Relaxed structures: Fdd2 Ba3P4(110) on P63mc ZnO(0001)B

1 cell of Ba3P4(110) on 8 of ZnO(0001)B, with [001] along [11-20]; the film is strained by +4.5% and −4.7% in the plane and +0.0% along its normal. The learned potential PET-MAD placed the film on the substrate, for up to three pairs of terminations. DFT then relaxed up to 6 Å on each side of the interface, with the rest of the substrate held and the rest of the film rigid, and the same atoms of each slab alone.

The interface (24 Ba, 72 O, 32 P and 72 Zn atoms), relaxed in r2SCAN+rVV10:
200
Lattice="6.4641 0 0 0 11.1961 0 0 0 60.48" pbc="T T F"
Zn 3.262 1.895 7.455
Zn 6.437 1.898 7.46
Zn 4.85 4.635 7.46
Zn 0.03 7.493 7.455
Zn 3.205 7.496 7.46
Zn 1.618 10.233 7.46
O 1.617 0.942 7.714
O 4.85 0.963 7.727
O 3.241 3.739 7.727
O 6.46 3.741 7.731
O 4.849 6.54 7.714
O 1.618 6.561 7.727
O 0.009 9.336 7.727
O 3.228 9.339 7.731
Zn 4.848 0.887 9.662
Zn 0.043 3.761 9.668
Zn 3.189 3.76 9.665
Zn 1.616 6.485 9.662
Zn 3.275 9.359 9.668
Zn 6.421 9.358 9.665
Zn 1.617 0.937 9.799
Zn 4.849 6.535 9.799
O 3.239 1.874 10.341
O 6.459 1.873 10.341
O 4.848 4.663 10.342
O 0.007 7.472 10.341
O 3.227 7.471 10.341
O 1.615 10.261 10.342
O 1.617 4.67 10.38
O 4.849 10.268 10.38
Zn 0 1.866 12.316
Zn 3.232 1.866 12.316
Zn 1.616 4.665 12.316
Zn 4.848 4.665 12.316
Zn 0 7.464 12.316
Zn 3.232 7.464 12.316
Zn 1.616 10.263 12.316
Zn 4.848 10.263 12.316
O 1.616 0.933 12.942
O 4.848 0.933 12.942
O 0 3.732 12.942
O 3.232 3.732 12.942
O 1.616 6.531 12.942
O 4.848 6.531 12.942
O 0 9.33 12.942
O 3.232 9.33 12.942
Zn 1.616 0.933 14.917
Zn 4.848 0.933 14.917
Zn 0 3.732 14.917
Zn 3.232 3.732 14.917
Zn 1.616 6.531 14.917
Zn 4.848 6.531 14.917
Zn 0 9.33 14.917
Zn 3.232 9.33 14.917
O 0 1.866 15.543
O 3.232 1.866 15.543
O 1.616 4.665 15.543
O 4.848 4.665 15.543
O 0 7.464 15.543
O 3.232 7.464 15.543
O 1.616 10.263 15.543
O 4.848 10.263 15.543
Zn 0 1.866 17.518
Zn 3.232 1.866 17.518
Zn 1.616 4.665 17.518
Zn 4.848 4.665 17.518
Zn 0 7.464 17.518
Zn 3.232 7.464 17.518
Zn 1.616 10.263 17.518
Zn 4.848 10.263 17.518
O 1.616 0.933 18.144
O 4.848 0.933 18.144
O 0 3.732 18.144
O 3.232 3.732 18.144
O 1.616 6.531 18.144
O 4.848 6.531 18.144
O 0 9.33 18.144
O 3.232 9.33 18.144
Zn 1.616 0.933 20.119
Zn 4.848 0.933 20.119
Zn 0 3.732 20.119
Zn 3.232 3.732 20.119
Zn 1.616 6.531 20.119
Zn 4.848 6.531 20.119
Zn 0 9.33 20.119
Zn 3.232 9.33 20.119
O 0 1.866 20.744
O 3.232 1.866 20.744
O 1.616 4.665 20.744
O 4.848 4.665 20.744
O 0 7.464 20.744
O 3.232 7.464 20.744
O 1.616 10.263 20.744
O 4.848 10.263 20.744
Zn 0 1.866 22.72
Zn 3.232 1.866 22.72
Zn 1.616 4.665 22.72
Zn 4.848 4.665 22.72
Zn 0 7.464 22.72
Zn 3.232 7.464 22.72
Zn 1.616 10.263 22.72
Zn 4.848 10.263 22.72
O 1.616 0.933 23.345
O 4.848 0.933 23.345
O 0 3.732 23.345
O 3.232 3.732 23.345
O 1.616 6.531 23.345
O 4.848 6.531 23.345
O 0 9.33 23.345
O 3.232 9.33 23.345
Zn 1.58 0.948 25.298
Zn 4.885 0.917 25.285
Zn 3.256 3.742 25.316
Zn 6.442 3.716 25.312
Zn 4.819 6.524 25.33
Zn 1.656 6.586 25.302
Zn 0.005 9.335 25.303
Zn 3.223 9.293 25.317
O 3.24 1.834 25.841
O 1.605 4.687 25.823
O 6.461 7.47 25.907
O 4.842 10.253 25.926
O 6.452 1.86 26.03
O 4.865 4.663 26.005
O 1.617 10.282 25.963
O 3.245 7.474 26.068
Zn 1.629 4.804 27.739
Zn 3.354 1.785 27.757
Zn 6.45 7.411 27.843
Zn 1.666 10.314 27.898
Zn 4.774 10.256 27.863
Zn 6.367 1.824 28.018
Zn 4.819 4.641 28.002
Zn 3.255 7.477 28.146
O 3.149 3.661 28.282
O 0.003 9.337 28.447
O 1.581 6.543 28.582
O 4.8 0.86 28.653
O 1.667 1.05 28.701
O 0.132 3.727 28.668
O 4.912 6.5 28.666
O 3.21 9.404 28.68
Zn 1.851 2.929 29.656
Zn 6.357 9.477 30.264
Ba 0.137 5.707 30.636
Ba 3.155 11.18 30.735
P 2.612 3.808 31.612
P 1.112 8.514 32.228
P 6.076 10.309 32.27
Ba 0.139 2.298 32.9
P 3.638 2.368 32.893
Ba 4.21 7.927 33.348
P 5.91 5.356 33.861
P 0.915 6.986 33.862
P 2.583 0.99 34.199
Ba 2.731 4.511 34.929
Ba 1.028 9.847 35.232
P 1.262 1.804 35.847
P 4.459 9.002 36.242
Ba 4.339 0.929 36.835
Ba 5.988 6.334 37.002
P 4.225 3.877 38.041
P 2.844 5.608 38.029
P 5.853 9.399 37.952
Ba 1.109 3.145 38.887
Ba 2.718 8.738 38.886
P 2.842 0.68 39.738
P 4.23 2.406 39.737
P 5.853 8.084 39.826
Ba 5.985 11.144 40.77
Ba 4.339 5.356 40.932
P 4.462 8.475 41.535
P 1.227 4.542 41.992
Ba 1.107 7.665 42.585
Ba 2.756 1.874 42.751
P 2.621 4.939 43.701
P 6.076 1.147 43.778
P 0.993 10.613 43.79
Ba 5.95 4.278 44.636
Ba 4.341 9.881 44.637
P 6.074 7.416 45.488
P 0.998 9.142 45.487
P 2.621 3.623 45.576
Ba 2.753 6.684 46.519
Ba 1.107 0.895 46.681
P 1.23 4.015 47.285
P 4.459 0.082 47.742
Ba 4.322 3.173 48.342
Ba 6 8.624 48.49
P 5.88 0.456 49.443
P 4.241 6.155 49.566
P 2.763 7.826 49.645
Ba 1.102 5.221 50.135
Ba 2.741 11.039 50.484
P 2.889 2.975 51.29
P 4.247 4.712 51.318
P 6.006 10.288 51.301
Ba 5.923 2.109 52.254
Ba 4.348 7.739 52.327
P 4.654 10.678 52.99

The strained slab of Fdd2 Ba3P4(110) alone (24 Ba and 32 P atoms), relaxed in r2SCAN+rVV10:
56
Lattice="6.4641 0 0 0 11.1961 0 0 0 35.84" pbc="T T F"
P 1.391 2.398 6.713
Ba 1.199 5.334 7.338
Ba 2.69 10.966 7.401
P 2.773 2.742 8.377
P 1.024 8.365 8.359
P 6.158 10.129 8.394
Ba 5.987 2.061 9.215
Ba 4.367 7.877 9.511
P 6.023 5.263 10.004
P 1.04 6.928 10.103
P 2.643 1.44 10.262
Ba 2.784 4.449 11.177
Ba 1.119 9.911 11.321
P 1.22 1.789 11.996
P 4.496 9.037 12.395
Ba 4.375 0.964 12.988
Ba 6.024 6.369 13.154
P 5.889 9.434 14.104
P 4.262 3.912 14.193
P 2.88 5.642 14.181
Ba 1.145 3.18 15.039
Ba 2.755 8.773 15.038
P 2.878 0.715 15.891
P 4.266 2.441 15.89
P 5.889 8.118 15.978
Ba 6.022 11.179 16.922
Ba 4.376 5.39 17.084
P 4.498 8.51 17.687
P 1.264 4.577 18.144
Ba 1.143 7.7 18.737
Ba 2.792 1.908 18.904
P 6.112 1.182 19.93
P 2.657 4.974 19.854
P 1.03 10.648 19.943
Ba 5.987 4.313 20.788
Ba 4.377 9.916 20.789
P 6.11 7.451 21.64
P 1.034 9.176 21.639
P 2.657 3.658 21.728
Ba 2.79 6.719 22.672
Ba 1.144 0.93 22.834
P 1.266 4.05 23.437
P 4.496 0.117 23.894
Ba 4.358 3.207 24.495
Ba 6.037 8.659 24.642
P 5.916 0.49 25.595
P 4.278 6.19 25.718
P 2.8 7.861 25.797
Ba 1.138 5.255 26.288
Ba 2.778 11.074 26.636
P 2.925 3.009 27.443
P 4.283 4.747 27.47
P 6.043 10.322 27.454
Ba 5.959 2.144 28.406
Ba 4.384 7.773 28.48
P 4.691 10.712 29.143

The interface (24 Ba, 72 O, 32 P and 72 Zn atoms), relaxed in r2SCAN+rVV10:
200
Lattice="6.4641 0 0 0 11.1961 0 0 0 60.48" pbc="T T F"
O 0.003 0.006 7.134
O 3.235 5.604 7.134
Zn 1.461 0.849 8.161
Zn 5.008 0.848 8.159
Zn 3.236 3.92 8.158
Zn 1.776 6.446 8.159
Zn 4.693 6.447 8.161
Zn 0.004 9.518 8.158
O 3.234 1.876 8.593
O 0.002 7.474 8.593
Zn 0.002 3.741 8.797
Zn 3.234 9.339 8.797
O 0 1.903 9.053
O 1.592 4.659 9.056
O 4.874 4.66 9.058
O 3.232 7.501 9.053
O 1.642 10.258 9.058
O 4.824 10.257 9.056
Zn 3.234 1.869 10.672
Zn 0.002 7.467 10.672
Zn 0.002 1.839 11.003
Zn 1.644 4.684 11.005
Zn 4.822 4.685 11.007
Zn 3.234 7.437 11.003
Zn 1.59 10.283 11.007
Zn 4.876 10.282 11.005
O 1.668 0.968 11.538
O 4.8 0.967 11.537
O 3.234 3.676 11.538
O 1.568 6.565 11.537
O 4.9 6.566 11.538
O 0.002 9.275 11.538
O 0.001 3.735 11.574
O 3.233 9.333 11.574
Zn 1.616 0.933 13.518
Zn 4.848 0.933 13.518
Zn 0 3.732 13.518
Zn 3.232 3.732 13.518
Zn 1.616 6.531 13.518
Zn 4.848 6.531 13.518
Zn 0 9.33 13.518
Zn 3.232 9.33 13.518
O 0 1.866 14.143
O 3.232 1.866 14.143
O 1.616 4.665 14.143
O 4.848 4.665 14.143
O 0 7.464 14.143
O 3.232 7.464 14.143
O 1.616 10.263 14.143
O 4.848 10.263 14.143
Zn 0 1.866 16.119
Zn 3.232 1.866 16.119
Zn 1.616 4.665 16.119
Zn 4.848 4.665 16.119
Zn 0 7.464 16.119
Zn 3.232 7.464 16.119
Zn 1.616 10.263 16.119
Zn 4.848 10.263 16.119
O 1.616 0.933 16.744
O 4.848 0.933 16.744
O 0 3.732 16.744
O 3.232 3.732 16.744
O 1.616 6.531 16.744
O 4.848 6.531 16.744
O 0 9.33 16.744
O 3.232 9.33 16.744
Zn 1.616 0.933 18.72
Zn 4.848 0.933 18.72
Zn 0 3.732 18.72
Zn 3.232 3.732 18.72
Zn 1.616 6.531 18.72
Zn 4.848 6.531 18.72
Zn 0 9.33 18.72
Zn 3.232 9.33 18.72
O 0 1.866 19.345
O 3.232 1.866 19.345
O 1.616 4.665 19.345
O 4.848 4.665 19.345
O 0 7.464 19.345
O 3.232 7.464 19.345
O 1.616 10.263 19.345
O 4.848 10.263 19.345
Zn 0 1.866 21.321
Zn 3.232 1.866 21.321
Zn 1.616 4.665 21.321
Zn 4.848 4.665 21.321
Zn 0 7.464 21.321
Zn 3.232 7.464 21.321
Zn 1.616 10.263 21.321
Zn 4.848 10.263 21.321
O 1.616 0.933 21.946
O 4.848 0.933 21.946
O 0 3.732 21.946
O 3.232 3.732 21.946
O 1.616 6.531 21.946
O 4.848 6.531 21.946
O 0 9.33 21.946
O 3.232 9.33 21.946
Zn 1.616 0.933 23.921
Zn 4.848 0.933 23.921
Zn 0 3.732 23.921
Zn 3.232 3.732 23.921
Zn 1.616 6.531 23.921
Zn 4.848 6.531 23.921
Zn 0 9.33 23.921
Zn 3.232 9.33 23.921
O 0 1.866 24.547
O 3.232 1.866 24.547
O 1.616 4.665 24.547
O 4.848 4.665 24.547
O 0 7.464 24.547
O 3.232 7.464 24.547
O 1.616 10.263 24.547
O 4.848 10.263 24.547
Zn 0.044 1.812 26.511
Zn 3.227 1.84 26.521
Zn 4.849 4.646 26.466
Zn 1.639 4.685 26.495
Zn 3.197 7.495 26.514
Zn 6.452 7.524 26.497
Zn 4.844 10.213 26.53
Zn 1.591 10.248 26.559
O 4.838 6.525 26.992
O 4.863 0.906 27.113
O 0.024 3.732 27.074
O 1.578 6.53 27.143
O 1.641 0.912 27.169
O 3.233 3.746 27.161
O 3.22 9.327 27.23
O 6.446 9.323 27.286
Zn 4.85 6.43 28.9
Zn 6.344 3.625 28.973
Zn 4.891 0.827 29.051
Zn 3.471 3.628 29.082
Zn 1.487 6.791 29.07
Zn 1.684 0.905 29.206
Zn 3.112 9.28 29.229
Zn 6.431 9.314 29.346
O 0.037 1.879 29.612
O 3.204 7.305 29.572
O 3.315 1.876 29.68
O 4.944 4.662 29.745
O 6.337 7.348 29.793
O 1.57 10.259 29.855
P 4.731 10.293 30.605
Ba 5.144 2.231 31.788
Ba 4.408 7.324 31.76
Ba 2.143 10.739 32.583
P 1.978 2.817 32.843
P 3.314 4.572 32.805
P 5.489 10.284 32.815
Ba 0.32 5.178 33.759
P 2.032 7.774 34.247
P 4.897 0.393 34.513
P 3.342 6.017 34.541
Ba 5.151 8.528 35.455
Ba 3.404 3.02 35.65
P 3.44 11.078 36.08
P 0.331 3.983 36.641
Ba 0.21 0.86 37.234
Ba 1.859 6.651 37.4
P 1.724 3.586 38.35
P 5.179 7.378 38.427
P 0.097 9.108 38.439
Ba 5.054 4.247 39.284
Ba 3.444 9.84 39.285
P 5.178 1.109 40.137
P 0.101 10.58 40.136
P 1.724 4.902 40.224
Ba 1.857 1.841 41.168
Ba 0.211 7.63 41.33
P 0.333 4.51 41.934
P 3.563 8.443 42.391
Ba 3.442 5.32 42.983
Ba 5.091 11.112 43.15
P 4.957 8.046 44.1
P 1.947 0.642 44.177
P 3.329 2.372 44.189
Ba 0.212 3.104 45.035
Ba 1.822 8.707 45.034
P 3.333 3.844 45.885
P 1.945 5.569 45.887
P 4.956 9.362 45.974
Ba 5.089 6.301 46.918
Ba 3.443 0.894 47.08
P 3.565 8.97 47.683
P 0.331 1.707 48.14
Ba 0.193 9.813 48.741
Ba 1.871 4.361 48.889
P 1.751 1.334 49.841
P 5.099 5.159 50.044
P 0.113 6.83 49.964
Ba 3.438 7.765 50.534
Ba 5.077 1.946 50.882
P 1.877 2.698 51.7
P 0.118 8.273 51.716
P 5.224 10.011 51.689
Ba 0.219 5.247 52.726
Ba 1.794 10.876 52.652
P 0.525 2.308 53.389
